Relaxed structures from a DFT study of gaseous TiH2Cl; name: chlorodihydridotitanium

They can include metastable forms and fragments. An ion may have rearranged or come apart. Learned potentials proposed many of the starting structures.

The neutral form of TiH2Cl (1 Cl, 2 H and 1 Ti atoms, doublet), relaxed in ωB97X-D3(BJ):
4
pbc="F F F"
Ti -0.078 -0.079 -0.035
H 0.301 -1.758 0.06
H -1.643 0.404 -0.573
Cl 1.419 1.433 0.548

The cation of TiH2Cl (1 Cl, 2 H and 1 Ti atoms, charge +1, triplet), relaxed in ωB97X-D3(BJ):
4
pbc="F F F"
Ti -0.175 0.235 0.944
H -0.152 -1.271 -0.547
H -0.766 -0.869 -0.765
Cl 1.093 1.906 0.368

The anion of TiH2Cl (1 Cl, 2 H and 1 Ti atoms, charge -1, triplet), relaxed in ωB97X-D3(BJ):
4
pbc="F F F"
Ti -0.045 -0.041 -0.021
H 0.194 -1.866 -0.208
H -1.782 0.428 -0.451
Cl 1.634 1.479 0.68
